Relaxed structures: La2PdGa10

Films of La2PdGa10 with (101) faces were cut to different thicknesses. Each has the bulk's composition, and bare surfaces. Indices refer to the conventional cell of the ordered crystal (I4/mmm). The in-plane lattice was held at the bulk's, and all atoms relaxed.

La2PdGa10 (I4/mmm), relaxed in PBEsol:
{"group": "I4/mmm", "cell": {"a": 4.378, "c": 25.919}, "sites": [["Ga", "4d", 0, 0.5, 0.25], ["Ga", "4e", 0, 0, 0.3022], ["Ga", "4e", 0, 0, 0.3957], ["Ga", "8g", 0, 0.5, 0.0512], ["La", "4e", 0, 0, 0.1451], ["Pd", "2a", 0, 0, 0]]}

The (101) surface of La2PdGa10 (I4/mmm), 4.3 Å film, relaxed in r2SCAN:
13
Lattice="4.4138 0 0 -2.2069 13.2176 0 0 0 16.8746" pbc="T T F"
Ga 0 1.045 6.714
Ga 2.207 2.5 6.7
Ga 0 6.269 7.008
Ga 2.207 5.007 7.147
La 2.207 8.234 7.954
Ga 0 11.159 8.387
Pd 2.207 12.484 8.437
Ga 2.207 0.593 8.488
La 0 3.517 8.921
Ga 0 6.744 9.728
Ga 2.207 5.482 9.867
Ga 0 9.251 10.175
Ga 2.207 10.706 10.16

The (101) surface of La2PdGa10 (I4/mmm), 4.3 Å film, relaxed in PBEsol:
13
Lattice="4.3777 0 0 -2.1888 13.1431 0 0 0 16.8746" pbc="T T F"
Ga 0 1.036 6.714
Ga 2.189 2.499 6.708
Ga 0 6.276 7.02
Ga 2.189 5.006 7.156
La 2.189 8.207 8.003
Ga 0 11.079 8.337
Pd 2.189 12.414 8.437
Ga 2.189 0.606 8.537
La 0 3.478 8.872
Ga 0 6.679 9.719
Ga 2.189 5.409 9.854
Ga 0 9.186 10.166
Ga 2.189 10.649 10.16

The (101) surface of La2PdGa10 (I4/mmm), 8.6 Å film, relaxed in r2SCAN:
26
Lattice="4.4138 0 0 -2.2069 13.2176 0 0 0 21.191" pbc="T T F"
Ga 0 0.98 6.558
Ga 2.207 2.334 6.56
Ga 2.207 4.855 7.03
Ga 0 6.243 7.137
La 2.207 8.668 7.937
Ga 0 11.162 8.019
Pd 2.207 12.477 8.395
Ga 2.207 0.625 8.595
La 0 3.102 9.086
Ga 2.207 5.653 9.473
Ga 0 7.022 9.707
Ga 0 9.442 10.183
Ga 2.207 10.82 10.383
Ga 0 0.198 10.808
Ga 2.207 1.576 11.008
Ga 2.207 3.996 11.484
Ga 0 5.365 11.718
La 2.207 7.916 12.105
Ga 0 10.393 12.597
Pd 2.207 11.759 12.796
Ga 0 13.074 13.172
La 0 2.35 13.254
Ga 2.207 4.775 14.054
Ga 0 6.163 14.161
Ga 0 8.684 14.631
Ga 2.207 10.038 14.633

The (101) surface of La2PdGa10 (I4/mmm), 8.6 Å film, relaxed in PBEsol:
26
Lattice="4.3777 0 0 -2.1888 13.1431 0 0 0 21.191" pbc="T T F"
Ga 0 0.959 6.584
Ga 2.189 2.331 6.587
Ga 2.189 4.834 7.041
Ga 0 6.23 7.169
La 2.189 8.61 7.99
Ga 0 11.072 8.046
Pd 2.189 12.389 8.411
Ga 2.189 0.627 8.608
La 0 3.082 9.104
Ga 2.189 5.614 9.475
Ga 0 6.975 9.719
Ga 0 9.376 10.187
Ga 2.189 10.747 10.395
Ga 0 0.209 10.796
Ga 2.189 1.58 11.004
Ga 2.189 3.98 11.473
Ga 0 5.342 11.716
La 2.189 7.874 12.087
Ga 0 10.328 12.583
Pd 2.189 11.71 12.78
Ga 0 13.027 13.145
La 0 2.346 13.201
Ga 2.189 4.725 14.022
Ga 0 6.121 14.15
Ga 0 8.625 14.604
Ga 2.189 9.997 14.607

The (101) surface of La2PdGa10 (I4/mmm), 12.9 Å film, relaxed in r2SCAN:
39
Lattice="4.4138 0 0 -2.2069 13.2176 0 0 0 25.5074" pbc="T T F"
Ga 0 0.965 6.537
Ga 2.207 2.318 6.559
Ga 2.207 4.82 7.05
Ga 0 6.192 7.165
La 2.207 8.659 7.94
Ga 0 11.117 7.922
Pd 2.207 12.446 8.342
Ga 2.207 0.593 8.565
La 0 3.084 9.118
Ga 2.207 5.664 9.486
Ga 0 7.021 9.721
Ga 0 9.448 10.132
Ga 2.207 10.804 10.317
Ga 0 0.177 10.728
Ga 2.207 1.551 10.998
Ga 2.207 3.965 11.448
Ga 0 5.322 11.683
La 2.207 8.026 12.157
Ga 0 10.442 12.53
Pd 2.207 11.751 12.754
Ga 0 13.061 12.978
La 0 2.259 13.351
Ga 2.207 4.963 13.824
Ga 0 6.319 14.059
Ga 0 8.733 14.51
Ga 2.207 10.107 14.78
Ga 2.207 12.698 15.19
Ga 2.207 0.836 15.376
Ga 2.207 3.264 15.786
Ga 0 4.621 16.022
La 2.207 7.201 16.39
Ga 0 9.692 16.943
Pd 2.207 11.057 17.165
La 0 1.625 17.568
Ga 0 12.385 17.585
Ga 2.207 4.092 18.343
Ga 0 5.465 18.457
Ga 0 7.966 18.948
Ga 2.207 9.32 18.971

The (101) surface of La2PdGa10 (I4/mmm), 12.9 Å film, relaxed in PBEsol:
39
Lattice="4.3777 0 0 -2.1888 13.1431 0 0 0 25.5074" pbc="T T F"
Ga 0 0.948 6.585
Ga 2.189 2.313 6.608
Ga 2.189 4.797 7.081
Ga 0 6.179 7.216
La 2.189 8.591 8.013
Ga 0 11.025 7.962
Pd 2.189 12.352 8.372
Ga 2.189 0.583 8.596
La 0 3.061 9.154
Ga 2.189 5.622 9.509
Ga 0 6.976 9.756
Ga 0 9.385 10.155
Ga 2.189 10.732 10.344
Ga 0 0.18 10.741
Ga 2.189 1.546 11.006
Ga 2.189 3.934 11.454
Ga 0 5.291 11.697
La 2.189 7.972 12.167
Ga 0 10.373 12.536
Pd 2.189 11.685 12.754
Ga 0 12.997 12.972
La 0 2.255 13.34
Ga 2.189 4.936 13.81
Ga 0 6.292 14.054
Ga 0 8.681 14.501
Ga 2.189 10.047 14.767
Ga 2.189 12.638 15.164
Ga 2.189 0.842 15.352
Ga 2.189 3.251 15.751
Ga 0 4.605 15.999
La 2.189 7.166 16.354
Ga 0 9.644 16.912
Pd 2.189 11.018 17.135
La 0 1.636 17.495
Ga 0 12.345 17.546
Ga 2.189 4.048 18.291
Ga 0 5.43 18.427
Ga 0 7.914 18.899
Ga 2.189 9.279 18.922
